Relaxed structures: P-31m Ta2N(0001) on Pm-3m MgAu(111)

3 cells of Ta2N(0001) on 4 of MgAu(111), with [10-10] along [10-1]; the film is strained by +0.6% and +0.6% in the plane and −0.6% along its normal. The learned potential PET-MAD placed the film on the substrate, for up to three pairs of terminations. DFT then relaxed up to 6 Å on each side of the interface, with the rest of the substrate held and the rest of the film rigid, and the same atoms of each slab alone.

The interface (28 Au, 28 Mg, 27 N and 54 Ta atoms), relaxed in r2SCAN+rVV10:
137
Lattice="9.2018 0 0 -4.6009 7.969 0 0 0 40.32" pbc="T T F"
Mg -0.001 2.656 6.566
Mg 4.6 2.656 6.566
Mg -2.301 6.64 6.566
Mg 2.3 6.64 6.566
Au 2.303 1.327 7.429
Au 6.903 1.327 7.429
Au 0.002 5.312 7.429
Au 4.603 5.312 7.429
Mg -0.001 0 8.317
Mg 4.6 0 8.317
Mg -2.301 3.984 8.317
Mg 2.3 3.984 8.317
Au -0.002 2.655 9.358
Au 4.599 2.655 9.358
Au -2.302 6.639 9.358
Au 2.299 6.639 9.358
Mg 2.301 1.327 10.239
Mg 6.902 1.327 10.239
Mg 0.001 5.312 10.239
Mg 4.602 5.312 10.239
Au 2.299 3.983 11.171
Au 6.9 3.983 11.171
Au -0.001 7.968 11.171
Au 4.6 7.968 11.171
Mg 0 2.656 12.132
Mg 4.601 2.656 12.132
Mg -2.3 6.641 12.132
Mg 2.3 6.641 12.132
Au 2.3 1.328 13.071
Au 6.901 1.328 13.071
Au 0 5.313 13.071
Au 4.601 5.313 13.071
Mg 0.002 0.003 13.909
Mg 2.292 3.985 13.919
Mg -2.283 4.007 14.052
Mg -0.008 7.947 14.056
Au 0.058 2.71 14.919
Au 4.566 2.685 14.901
Au 2.295 6.556 14.922
Au -2.325 6.673 14.998
Mg 6.817 1.364 15.779
Mg 2.406 1.252 15.929
Mg 4.754 5.265 15.947
Mg -0.153 5.401 16.049
Au 9.086 0.06 16.552
Au 2.355 3.974 16.621
Mg 4.808 2.548 17.673
Mg -0.07 2.563 17.681
Mg 2.354 6.729 17.688
Mg -2.852 7.008 18.14
Au -2.205 4.352 18.205
Au -0.24 7.706 18.173
Au 7.005 1.252 18.5
Au 2.354 1.921 18.637
Au 0.652 4.929 18.676
Au 4.164 4.999 18.668
Ta 8.65 0.43 20.616
Ta 5.438 0.477 20.644
Ta 7.025 3.063 20.652
Ta -0.714 5.889 20.684
Ta 2.434 0.344 20.78
Ta 0.786 3.039 20.785
Ta 4.046 3.061 20.796
Ta 2.412 5.68 20.768
Ta 5.513 5.856 20.772
N 2.441 7.541 21.836
N 2.438 2.215 21.939
N -2.159 4.871 21.913
Ta 7.045 1.347 23.042
Ta 0.917 1.338 23.14
Ta 3.964 1.33 23.144
Ta -0.615 4.006 23.085
Ta 2.44 3.995 23.113
Ta 5.508 3.999 23.103
Ta 0.908 6.669 23.084
Ta 3.974 6.668 23.092
Ta -2.159 6.63 23.156
N -0.641 2.221 24.328
N 5.523 2.219 24.33
N 0.91 4.896 24.337
N 3.978 4.887 24.34
N -3.703 7.529 24.359
N -0.612 7.527 24.358
Ta 2.446 0.456 25.594
Ta 5.511 0.46 25.585
Ta 8.572 0.456 25.587
Ta 0.911 3.114 25.571
Ta 3.978 3.109 25.584
Ta 7.049 3.114 25.571
Ta -0.617 5.758 25.593
Ta 2.448 5.775 25.581
Ta 5.505 5.767 25.593
N 2.444 2.224 26.791
N -2.157 4.88 26.791
N 2.444 7.536 26.791
Ta 0.906 1.335 27.994
Ta 3.981 1.337 27.995
Ta 7.042 1.343 27.994
Ta -0.62 3.993 27.995
Ta 2.442 4 27.994
Ta 5.507 3.991 27.994
Ta 0.906 6.647 27.994
Ta 3.981 6.649 27.995
Ta -2.159 6.656 27.994
N -0.626 2.225 29.237
N 5.509 2.225 29.239
N 0.909 4.881 29.239
N 3.975 4.881 29.237
N -3.692 7.538 29.239
N -0.626 7.538 29.237
Ta 2.445 0.451 30.471
Ta 5.507 0.455 30.467
Ta 8.582 0.456 30.47
Ta 0.906 3.112 30.467
Ta 3.981 3.112 30.47
Ta 7.046 3.107 30.471
Ta -0.62 5.768 30.47
Ta 2.445 5.764 30.471
Ta 5.507 5.768 30.467
N 2.443 2.23 31.652
N -2.158 4.886 31.652
N 2.443 7.542 31.652
Ta 0.87 1.319 32.867
Ta 4.012 1.321 32.872
Ta 7.042 1.384 32.867
Ta -0.589 3.978 32.872
Ta 2.441 4.04 32.867
Ta 5.47 3.976 32.867
Ta 0.87 6.632 32.867
Ta 4.012 6.634 32.872
Ta -2.16 6.696 32.867
N -0.623 2.227 33.798
N 5.511 2.228 33.8
N 0.91 4.884 33.8
N 3.978 4.883 33.798
N -3.691 7.54 33.8
N -0.623 7.539 33.798

The strained slab of P-31m Ta2N(0001) alone (27 N and 54 Ta atoms), relaxed in r2SCAN+rVV10:
81
Lattice="9.2018 0 0 -4.6009 7.969 0 0 0 26.88" pbc="T T F"
Ta 2.484 0.37 6.907
Ta 5.465 0.491 6.898
Ta 8.679 0.477 6.906
Ta 7.085 3.027 6.907
Ta 0.864 3.147 6.898
Ta 4.079 3.133 6.906
Ta 2.484 5.683 6.907
Ta -0.522 5.789 6.906
Ta 5.465 5.804 6.898
N 2.481 2.214 8.027
N -2.12 4.871 8.027
N 2.481 7.527 8.027
Ta 0.965 1.337 9.259
Ta 4.006 1.334 9.265
Ta 7.083 1.309 9.258
Ta -0.595 3.99 9.265
Ta 2.483 3.965 9.258
Ta 5.566 3.994 9.259
Ta -2.118 6.621 9.258
Ta 0.965 6.65 9.259
Ta 4.006 6.646 9.265
N -0.586 2.212 10.488
N 5.551 2.215 10.488
N 0.95 4.871 10.488
N 4.015 4.868 10.488
N -3.651 7.527 10.488
N -0.586 7.524 10.488
Ta 5.548 0.443 11.726
Ta 8.61 0.438 11.732
Ta 2.483 0.451 11.732
Ta 0.948 3.099 11.726
Ta 4.009 3.094 11.732
Ta 7.084 3.107 11.732
Ta -0.591 5.751 11.732
Ta 2.483 5.763 11.732
Ta 5.548 5.755 11.726
N 2.478 2.216 12.94
N -2.123 4.872 12.94
N 2.478 7.529 12.94
Ta 0.94 1.327 14.143
Ta 4.015 1.329 14.144
Ta 7.077 1.336 14.143
Ta -0.586 3.985 14.144
Ta 2.476 3.992 14.143
Ta 5.541 3.983 14.143
Ta -2.125 6.648 14.143
Ta 0.94 6.64 14.143
Ta 4.015 6.642 14.144
N -0.592 2.217 15.386
N 5.544 2.217 15.388
N 0.943 4.874 15.388
N 4.009 4.874 15.386
N -3.658 7.53 15.388
N -0.592 7.53 15.386
Ta 2.479 0.443 16.62
Ta 5.541 0.448 16.616
Ta 8.616 0.448 16.619
Ta 0.94 3.104 16.616
Ta 4.015 3.104 16.619
Ta 7.08 3.1 16.62
Ta -0.586 5.761 16.619
Ta 2.479 5.756 16.62
Ta 5.541 5.76 16.616
N 2.477 2.222 17.801
N -2.124 4.878 17.801
N 2.477 7.535 17.801
Ta 0.904 1.312 19.016
Ta 4.046 1.314 19.021
Ta 7.076 1.376 19.016
Ta -0.555 3.97 19.021
Ta 2.475 4.032 19.016
Ta 5.505 3.968 19.016
Ta 0.904 6.624 19.016
Ta 4.046 6.626 19.021
Ta -2.126 6.689 19.016
N -0.589 2.219 19.948
N 5.545 2.22 19.95
N 0.944 4.876 19.95
N 4.012 4.875 19.948
N -3.657 7.533 19.95
N -0.589 7.531 19.948

The interface (28 Au, 28 Mg, 27 N and 54 Ta atoms), relaxed in r2SCAN+rVV10:
137
Lattice="9.2018 0 0 -4.6009 7.969 0 0 0 40.32" pbc="T T F"
Au 2.302 1.326 6.641
Au 6.903 1.326 6.641
Au 0.001 5.311 6.641
Au 4.602 5.311 6.641
Mg 0.001 -0.001 7.257
Mg 4.602 -0.001 7.257
Mg -2.299 3.984 7.257
Mg 2.302 3.984 7.257
Au 0.001 2.657 8.113
Au 4.601 2.657 8.113
Au -2.3 6.641 8.113
Au 2.301 6.641 8.113
Mg 2.301 1.328 9.245
Mg 6.902 1.328 9.245
Mg 0 5.313 9.245
Mg 4.601 5.313 9.245
Au 0 -0.001 10.121
Au 4.601 -0.001 10.121
Au -2.3 3.984 10.121
Au 2.301 3.984 10.121
Mg 0.001 2.656 11.019
Mg 4.602 2.656 11.019
Mg -2.3 6.641 11.019
Mg 2.301 6.641 11.019
Au 2.3 1.328 11.993
Au 6.901 1.328 11.993
Au 0 5.313 11.993
Au 4.601 5.313 11.993
Mg 0 0 12.932
Mg 4.601 0 12.932
Mg -2.3 3.985 12.932
Mg 2.3 3.985 12.932
Au -0.022 2.668 13.9
Au 4.591 2.653 13.904
Au -2.312 6.664 13.9
Au 2.266 6.658 13.915
Mg 2.267 1.344 14.931
Mg 6.865 1.347 14.931
Mg -0.031 5.34 14.923
Mg 4.567 5.33 14.856
Au 4.551 0.036 15.635
Au 9.143 0.002 15.624
Au 2.274 4.016 15.619
Au 6.845 4.03 15.621
Mg -0.018 2.673 16.718
Mg 4.575 2.77 16.794
Mg -2.42 6.603 16.793
Mg 2.373 6.598 16.802
Au 2.42 1.275 18.017
Au 6.776 1.259 17.976
Au -0.036 5.426 17.961
Mg -0.007 7.955 18.211
Mg 0.017 0.166 18.265
Mg -2.216 3.889 18.262
Mg 2.156 3.943 18.262
Au 4.583 5.344 18.664
Ta 1.467 1.85 20.516
Ta 4.622 1.776 20.534
Ta 7.747 1.823 20.512
Ta -0.014 4.375 20.513
Ta 1.545 7.09 20.509
Ta -1.527 7.106 20.559
Ta 3.111 4.256 20.811
Ta 6.28 4.593 20.812
Ta 4.412 7.168 20.819
N 1.538 0.056 21.779
N 6.157 2.662 21.775
N 1.509 5.329 21.778
Ta 3.083 0.95 22.946
Ta 6.169 0.883 22.949
Ta -0.041 6.222 22.943
Ta 0.027 0.929 23.038
Ta -1.538 3.536 23.029
Ta 1.518 3.585 23.035
Ta 4.627 3.559 23.019
Ta 3.041 6.207 23.026
Ta -3.066 6.253 23.029
N 4.605 0.029 24.194
N 7.672 0.025 24.246
N 3.072 2.686 24.242
N -1.533 5.339 24.241
N -0.001 2.687 24.27
N 4.6 5.34 24.252
Ta 1.543 1.795 25.491
Ta 4.609 1.794 25.467
Ta 7.674 1.787 25.495
Ta 0.002 4.47 25.486
Ta 3.071 4.451 25.493
Ta 6.134 4.453 25.491
Ta -1.525 7.121 25.463
Ta 1.522 7.109 25.469
Ta 4.606 7.113 25.493
N 1.535 0.025 26.689
N 6.136 2.682 26.689
N 1.535 5.338 26.689
Ta -0.004 0.913 27.892
Ta 3.072 0.915 27.892
Ta 6.136 0.907 27.893
Ta -1.529 3.571 27.892
Ta 1.536 3.563 27.893
Ta 4.597 3.569 27.892
Ta -3.065 6.219 27.893
Ta -0.004 6.225 27.892
Ta 3.072 6.228 27.892
N 4.602 0.028 29.135
N 7.67 0.027 29.137
N 0.001 2.685 29.135
N 3.069 2.684 29.137
N -1.532 5.34 29.137
N 4.602 5.341 29.135
Ta 1.535 1.801 30.365
Ta 4.601 1.794 30.369
Ta 7.674 1.794 30.368
Ta 0.001 4.451 30.369
Ta 3.073 4.451 30.368
Ta 6.136 4.457 30.365
Ta -1.528 7.107 30.368
Ta 1.535 7.113 30.365
Ta 4.601 7.107 30.369
N 1.54 0.029 31.55
N 6.141 2.685 31.55
N 1.54 5.342 31.55
Ta -0.035 0.936 32.765
Ta 3.106 0.936 32.765
Ta 6.138 0.872 32.77
Ta 1.538 3.529 32.77
Ta -1.494 3.592 32.765
Ta 4.566 3.593 32.765
Ta -3.063 6.185 32.77
Ta -0.035 6.249 32.765
Ta 3.106 6.249 32.765
N 4.605 0.026 33.697
N 7.673 0.028 33.699
N 0.004 2.683 33.697
N 3.072 2.684 33.699
N -1.529 5.34 33.699
N 4.605 5.339 33.697

The interface (28 Au, 28 Mg, 27 N and 54 Ta atoms), relaxed in r2SCAN+rVV10:
137
Lattice="9.2018 0 0 -4.6009 7.969 0 0 0 40.96" pbc="T T F"
Mg -0.001 2.656 6.776
Mg 4.6 2.656 6.776
Mg -2.301 6.64 6.776
Mg 2.3 6.64 6.776
Au 2.303 1.327 7.638
Au 6.903 1.327 7.638
Au 0.002 5.312 7.638
Au 4.603 5.312 7.638
Mg -0.001 0 8.527
Mg 4.6 0 8.527
Mg -2.301 3.984 8.527
Mg 2.3 3.984 8.527
Au -0.002 2.655 9.567
Au 4.599 2.655 9.567
Au -2.302 6.639 9.567
Au 2.299 6.639 9.567
Mg 2.301 1.327 10.449
Mg 6.902 1.327 10.449
Mg 0.001 5.312 10.449
Mg 4.602 5.312 10.449
Au 2.299 3.983 11.38
Au 6.9 3.983 11.38
Au -0.001 7.968 11.38
Au 4.6 7.968 11.38
Mg 0 2.656 12.341
Mg 4.601 2.656 12.341
Mg -2.3 6.641 12.341
Mg 2.3 6.641 12.341
Au 2.3 1.328 13.28
Au 6.901 1.328 13.28
Au 0 5.313 13.28
Au 4.601 5.313 13.28
Mg 4.609 0.017 14.132
Mg 2.282 3.976 14.127
Mg -4.583 7.959 14.125
Mg -2.298 3.985 14.242
Au 2.323 6.63 15.141
Au -0.017 2.599 15.213
Au 4.574 2.709 15.204
Au -2.213 6.631 15.229
Mg 2.299 1.333 16.099
Mg 6.802 1.334 16.103
Mg 0.051 5.226 16.105
Mg 4.662 5.401 16.103
Au -0.023 0.085 16.794
Au 2.363 3.966 16.794
Au -0.07 7.947 16.804
Au 6.888 3.979 17.042
Mg 2.307 6.657 18.12
Mg -0.541 2.232 18.264
Mg 4.491 3.384 18.273
Mg -1.629 6.365 18.268
Au 5.755 1.18 18.927
Au 2.298 1.345 18.885
Au 0.744 4.43 18.938
Au 5.03 6.452 18.936
N -0.73 1.429 20.152
N 3.888 3.947 20.157
N -0.838 6.651 20.151
Ta 2.394 4.898 21.072
Ta -2.326 7.53 21.146
Ta 0.721 7.488 21.07
Ta 3.807 7.631 21.074
Ta 3.886 2.228 21.157
Ta 0.759 2.293 21.154
Ta 6.953 2.26 21.171
Ta -0.791 4.927 21.178
Ta 5.358 4.862 21.181
N 2.306 6.671 22.327
N 2.305 1.355 22.367
N -2.296 4.014 22.431
Ta 0.769 0.469 23.528
Ta 3.849 0.461 23.523
Ta 6.91 0.475 23.501
Ta 2.31 3.133 23.527
Ta 0.774 5.779 23.5
Ta 3.845 5.779 23.501
Ta -0.751 3.12 23.554
Ta 5.368 3.124 23.556
Ta -2.294 5.791 23.558
N -0.765 1.343 24.764
N 5.376 1.342 24.774
N 0.78 4.019 24.776
N 3.834 4.021 24.766
N -3.84 6.67 24.775
N -0.747 6.668 24.763
Ta 0.77 2.24 26.014
Ta 3.841 2.241 26.015
Ta 6.907 2.237 26.015
Ta -0.76 4.897 26.015
Ta 2.306 4.893 26.015
Ta 5.371 4.896 26.014
Ta -2.294 7.549 26.015
Ta 0.77 7.553 26.014
Ta 3.841 7.553 26.015
N 2.306 1.353 27.223
N -2.295 4.01 27.223
N 2.306 6.666 27.223
Ta 0.768 0.464 28.426
Ta 3.844 0.466 28.427
Ta 6.905 0.473 28.426
Ta -0.757 3.123 28.427
Ta 2.304 3.129 28.426
Ta 5.369 3.121 28.426
Ta -2.297 5.785 28.426
Ta 0.768 5.777 28.426
Ta 3.844 5.779 28.427
N -0.764 1.354 29.667
N 5.372 1.355 29.665
N 0.771 4.011 29.665
N 3.837 4.01 29.667
N -3.83 6.667 29.665
N -0.764 6.666 29.667
Ta 0.767 2.244 30.902
Ta 3.848 2.239 30.908
Ta 6.905 2.232 30.907
Ta -0.753 4.896 30.908
Ta 2.304 4.888 30.907
Ta 5.368 4.9 30.902
Ta -2.297 7.545 30.907
Ta 0.767 7.557 30.902
Ta 3.848 7.552 30.908
N 2.305 1.357 32.074
N -2.296 4.013 32.074
N 2.305 6.669 32.074
Ta 0.743 0.426 33.264
Ta 3.886 0.468 33.27
Ta 6.879 0.512 33.267
Ta -0.715 3.125 33.27
Ta 5.344 3.083 33.264
Ta 2.278 3.168 33.267
Ta 0.743 5.739 33.264
Ta -2.323 5.825 33.267
Ta 3.886 5.781 33.27
N 5.373 1.356 34.227
N 0.772 4.012 34.227
N -3.829 6.669 34.227

The strained slab of P-31m Ta2N(0001) alone (27 N and 54 Ta atoms), relaxed in r2SCAN+rVV10:
81
Lattice="9.2018 0 0 -4.6009 7.969 0 0 0 28" pbc="T T F"
N -0.747 1.362 6.969
N 3.854 4.018 6.969
N -0.747 6.674 6.97
Ta 0.736 2.235 7.946
Ta 6.938 2.191 7.946
Ta 3.861 2.298 7.938
Ta 2.337 4.848 7.945
Ta 5.337 4.891 7.946
Ta -0.74 4.955 7.938
Ta -2.264 7.504 7.945
Ta 0.736 7.547 7.946
Ta 3.861 7.611 7.938
N 2.313 1.354 9.153
N -2.288 4.01 9.153
N 2.313 6.666 9.153
Ta 0.775 0.473 10.305
Ta 3.851 0.463 10.298
Ta 6.92 0.47 10.308
Ta -0.75 3.119 10.298
Ta 2.319 3.126 10.308
Ta 5.376 3.129 10.305
Ta -2.282 5.783 10.308
Ta 0.775 5.786 10.305
Ta 3.851 5.776 10.298
N -0.754 1.356 11.545
N 3.847 4.012 11.545
N -0.754 6.668 11.545
N 5.379 1.354 11.555
N 0.778 4.01 11.555
N -3.822 6.667 11.555
Ta 0.774 2.241 12.794
Ta 3.845 2.242 12.795
Ta 6.912 2.238 12.795
Ta -0.755 4.898 12.795
Ta 2.311 4.894 12.795
Ta 5.375 4.897 12.794
Ta -2.29 7.55 12.795
Ta 0.774 7.554 12.794
Ta 3.845 7.554 12.795
N 2.311 1.355 14.002
N -2.29 4.011 14.002
N 2.311 6.667 14.002
Ta 0.773 0.466 15.206
Ta 3.848 0.467 15.207
Ta 6.91 0.474 15.206
Ta -0.753 3.124 15.207
Ta 2.309 3.13 15.206
Ta 5.374 3.122 15.206
Ta -2.292 5.787 15.206
Ta 0.773 5.778 15.206
Ta 3.848 5.78 15.207
N -0.759 1.355 16.447
N 5.377 1.356 16.445
N 0.776 4.012 16.445
N 3.841 4.011 16.447
N -3.825 6.668 16.445
N -0.759 6.667 16.447
Ta 0.772 2.245 17.682
Ta 3.852 2.241 17.687
Ta 6.91 2.233 17.687
Ta -0.749 4.897 17.687
Ta 2.309 4.889 17.687
Ta 5.373 4.902 17.682
Ta -2.292 7.546 17.687
Ta 0.772 7.558 17.682
Ta 3.852 7.553 17.687
N 2.309 1.358 18.854
N -2.292 4.014 18.854
N 2.309 6.67 18.854
Ta 0.748 0.427 20.044
Ta 6.884 0.513 20.047
Ta 5.349 3.084 20.044
Ta 2.283 3.169 20.047
Ta 0.748 5.74 20.044
Ta -2.318 5.826 20.047
Ta 3.89 0.469 20.05
Ta -0.711 3.126 20.05
Ta 3.89 5.782 20.05
N 5.377 1.357 21.007
N 0.776 4.014 21.007
N -3.825 6.67 21.007
